Relaxed structures from a DFT study of a free-standing 2.98 nm thick (0001) film of WC (P-6m2); 21 atomic layers, both faces W-terminated

They can include metastable forms, forms that only their symmetry keeps from distorting, and reference structures, such as a clean host or a free molecule. Many lattices were held, and may come from another functional.

A film (10 C and 11 W atoms), relaxed in PBEsol:
21
Lattice="2.9164 0 0 1.4582 2.5256 0 0 0 43.4" pbc="T T F"
W 0 0 7.612
C 1.458 0.842 8.958
W 0 0 10.396
C 1.458 0.842 11.799
W 0 0 13.225
C 1.458 0.842 14.629
W 0 0 16.049
C 1.458 0.842 17.457
W 0 0 18.874
C 1.458 0.842 20.285
W 0 0 21.7
C 1.458 0.842 23.115
W 0 0 24.526
C 1.458 0.842 25.943
W 0 0 27.351
C 1.458 0.842 28.771
W 0 0 30.175
C 1.458 0.842 31.601
W 0 0 33.004
C 1.458 0.842 34.442
W 0 0 35.788

A film (10 C and 11 W atoms), relaxed in r2SCAN:
21
Lattice="2.9164 0 0 1.4582 2.5257 0 0 0 43.4" pbc="T T F"
W 0 0 7.536
C 1.458 0.842 8.891
W 0 0 10.338
C 1.458 0.842 11.748
W 0 0 13.182
C 1.458 0.842 14.593
W 0 0 16.021
C 1.458 0.842 17.437
W 0 0 18.86
C 1.458 0.842 20.279
W 0 0 21.7
C 1.458 0.842 23.121
W 0 0 24.54
C 1.458 0.842 25.963
W 0 0 27.379
C 1.458 0.842 28.807
W 0 0 30.218
C 1.458 0.842 31.652
W 0 0 33.062
C 1.458 0.842 34.509
W 0 0 35.864
